Relaxed structures: Pm-3m MgAg(110) on Fm-3m HoS(100)

6 cells of MgAg(110) on 6 of HoS(100), with [1-12] along [011]; the film is strained by +1.7% and −4.1% in the plane and +1.2% along its normal. The learned potential PET-MAD placed the film on the substrate, for up to three pairs of terminations. DFT then relaxed up to 6 Å on each side of the interface, with the rest of the substrate held and the rest of the film rigid, and the same atoms of each slab alone.

The interface (30 Ag, 30 Ho, 30 Mg and 30 S atoms), relaxed in r2SCAN+rVV10:
120
Lattice="7.7177 0 0 0 11.5765 0 0 0 38.4" pbc="T T F"
S 1.929 1.932 7.35
S 5.788 1.932 7.35
S 1.929 5.791 7.35
S 5.788 5.791 7.35
S 1.929 9.649 7.35
S 5.788 9.649 7.35
Ho 0 0.002 7.665
Ho 3.859 0.002 7.665
Ho 0 3.86 7.665
Ho 3.859 3.86 7.665
Ho 0 7.719 7.665
Ho 3.859 7.719 7.665
Ho 1.929 1.929 10.227
Ho 5.788 1.929 10.227
Ho 1.929 5.788 10.227
Ho 5.788 5.788 10.227
Ho 1.929 9.647 10.227
Ho 5.788 9.647 10.227
S 3.858 0.001 10.299
S 7.717 0.001 10.299
S 3.858 3.86 10.299
S 7.717 3.86 10.299
S 3.858 7.719 10.299
S 7.717 7.719 10.299
Ho 0 0 13.016
Ho 3.859 0 13.016
S 1.929 1.929 13.016
S 5.788 1.929 13.016
Ho 0 3.859 13.016
Ho 3.859 3.859 13.016
S 1.929 5.788 13.016
S 5.788 5.788 13.016
Ho 0 7.718 13.016
Ho 3.859 7.718 13.016
S 1.929 9.647 13.016
S 5.788 9.647 13.016
Ho 5.782 1.94 15.742
S 3.861 7.713 15.745
Ho 1.936 9.642 15.737
S 3.86 0.002 15.781
S 7.716 0.001 15.777
Ho 1.933 1.933 15.75
S 0.002 3.857 15.793
S 3.855 3.865 15.753
Ho 1.924 5.792 15.756
Ho 5.792 5.785 15.751
S 7.715 7.722 15.802
Ho 5.782 9.645 15.754
S 5.785 1.944 18.441
S 1.921 9.644 18.434
Ho 7.714 0.014 18.526
S 1.947 1.921 18.484
Ho 3.838 3.877 18.482
S 1.92 5.808 18.492
S 5.794 5.777 18.485
Ho 3.864 7.712 18.466
S 5.775 9.648 18.492
Ho 0.014 3.846 18.589
Ho 7.705 7.726 18.622
Ho 3.865 11.572 18.565
Mg 2.477 1.831 21.304
Mg 5.105 9.494 21.336
Ag 4.998 6.647 21.441
Ag 2.55 10.561 21.447
Ag 5.017 0.758 21.508
Ag 2.57 4.665 21.466
Ag 7.672 2.809 21.601
Mg 5.107 3.676 21.603
Mg 7.647 5.664 21.604
Mg 2.475 7.634 21.58
Ag 7.641 8.512 21.631
Mg 7.646 11.45 21.756
Mg 3.79 5.653 23.844
Ag 1.275 0.956 23.891
Mg 6.355 1.758 23.88
Ag 3.771 2.707 23.888
Mg 1.234 3.781 23.869
Ag 6.348 4.67 23.917
Ag 1.237 6.646 23.908
Mg 6.341 7.531 23.868
Ag 3.796 8.586 23.906
Mg 1.224 9.564 23.88
Ag 6.301 10.362 23.881
Mg 3.783 11.435 23.855
Ag 5.073 0.833 26.246
Mg 2.501 1.798 26.246
Ag 7.646 2.763 26.246
Mg 5.073 3.727 26.246
Ag 2.501 4.692 26.246
Mg 7.646 5.657 26.246
Ag 5.073 6.621 26.246
Mg 2.501 7.586 26.246
Ag 7.646 8.551 26.246
Mg 5.073 9.515 26.246
Ag 2.501 10.48 26.246
Mg 7.646 11.445 26.246
Mg 6.365 1.795 28.53
Mg 1.22 3.724 28.53
Mg 3.792 5.654 28.53
Mg 6.365 7.583 28.53
Mg 1.22 9.513 28.53
Mg 3.792 11.442 28.53
Ag 1.217 0.83 28.63
Ag 3.789 2.759 28.63
Ag 6.362 4.689 28.63
Ag 1.217 6.618 28.63
Ag 3.789 8.547 28.63
Ag 6.362 10.477 28.63
Ag 5.082 0.828 30.779
Ag 7.655 2.757 30.779
Ag 2.509 4.687 30.779
Ag 5.082 6.616 30.779
Ag 7.655 8.546 30.779
Ag 2.509 10.475 30.779
Mg 2.508 1.793 31.025
Mg 5.081 3.722 31.025
Mg 7.654 5.651 31.025
Mg 2.508 7.581 31.025
Mg 5.081 9.51 31.025
Mg 7.654 11.44 31.025

The strained slab of Pm-3m MgAg(110) alone (30 Ag and 30 Mg atoms), relaxed in r2SCAN+rVV10:
60
Lattice="7.7177 0 0 0 11.5765 0 0 0 23.04" pbc="T T F"
Mg 2.504 1.795 6.71
Mg 5.077 3.722 6.711
Mg 7.649 5.654 6.712
Mg 2.504 7.583 6.71
Mg 5.077 9.511 6.711
Mg 7.649 11.442 6.713
Ag 5.075 0.828 6.966
Ag 7.65 2.76 6.967
Ag 2.505 4.689 6.967
Ag 5.075 6.616 6.967
Ag 7.65 8.547 6.967
Ag 2.506 10.478 6.966
Ag 1.216 0.834 9.112
Ag 3.787 2.762 9.111
Ag 6.359 4.69 9.11
Ag 1.215 6.621 9.111
Ag 3.787 8.549 9.111
Ag 6.36 10.478 9.111
Mg 6.359 1.797 9.203
Mg 1.214 3.728 9.204
Mg 3.787 5.656 9.204
Mg 6.36 7.585 9.203
Mg 1.216 9.516 9.204
Mg 3.788 11.444 9.204
Ag 5.07 0.836 11.521
Mg 2.497 1.8 11.521
Ag 7.643 2.765 11.521
Mg 5.07 3.73 11.521
Ag 2.497 4.694 11.521
Mg 7.643 5.659 11.521
Ag 5.07 6.624 11.521
Mg 2.497 7.589 11.521
Ag 7.643 8.553 11.521
Mg 5.07 9.518 11.521
Ag 2.497 10.483 11.521
Mg 7.643 11.447 11.521
Mg 6.361 1.798 13.805
Mg 1.216 3.727 13.805
Mg 3.789 5.656 13.805
Mg 6.361 7.586 13.805
Mg 1.216 9.515 13.805
Mg 3.789 11.445 13.805
Ag 1.214 0.832 13.904
Ag 3.786 2.762 13.904
Ag 6.359 4.691 13.904
Ag 1.214 6.621 13.904
Ag 3.786 8.55 13.904
Ag 6.359 10.479 13.904
Ag 5.079 0.831 16.054
Ag 7.651 2.76 16.054
Ag 2.506 4.689 16.054
Ag 5.079 6.619 16.054
Ag 7.651 8.548 16.054
Ag 2.506 10.478 16.054
Mg 2.505 1.795 16.299
Mg 5.078 3.725 16.299
Mg 7.65 5.654 16.299
Mg 2.505 7.583 16.299
Mg 5.078 9.513 16.299
Mg 7.65 11.442 16.299
